Computed properties of NaTiSSe (Pmm2)

This crystal was modelled from KTiSSe (Pmm2; itself a randomly generated crystal) by replacing K by Na.

LDA: plane-wave DFT (VASP), gave the structure
SevenNet-0: machine-learned potential, relaxed for itself

Computing times, on virtual CPUs of a shared server
Method | k-points | One run
LDA (VASP) | 9×9×5 | 2.4 min on 2 CPUs
SevenNet-0 | n/a | under 1 s on 1 CPU
One run is the wall time to compute the 4-atom cell from scratch, at fixed geometry with those k-points, plus any analysis of its bands, orbitals and charges, which differs between methods.

The density of states is a broadened average over interpolated bands, and can be 20% or more from the value at the Fermi level itself. The formation energy's elemental references include the S8 molecule. The Fermi velocity is from interpolated bands, which at times puts it 10 to 20% too low. Bulk NaTiSSe was computed with parallel spins. At its relaxed geometry under LDA, one antiparallel start ends about 20 meV per magnetic atom higher, and no other order was tried.

The crystal is orthorhombic, Pmm2 (No. 25), with a = 3.876 Å, b = 3.920 Å, c = 6.494 Å. Its sites are S 1c (1/2, 0, 0.802); Na 1d (1/2, 1/2, 0.522); Ti 1a (0, 0, 0.994); Se 1b (0, 1/2, 0.212).

Formation energy (eV/atom): LDA gives −1.044, SevenNet-0 gives −1.118
Spin moment per atom (μB): LDA gives 0.19
Volume per atom (Å³): LDA gives 24.67, SevenNet-0 gives 26.95
Density of states at E_F (states/eV per atom): LDA gives 0.81
Mean Fermi velocity (10⁵ m/s): LDA gives 1.5

It has no band gap in LDA, and the states at the Fermi level are mainly Ti d. Local-orbital PBE in the program CP2K has no result, as it failed a test of convergence.

At 0 K, SevenNet-0 finds almost no stiffness against one strain.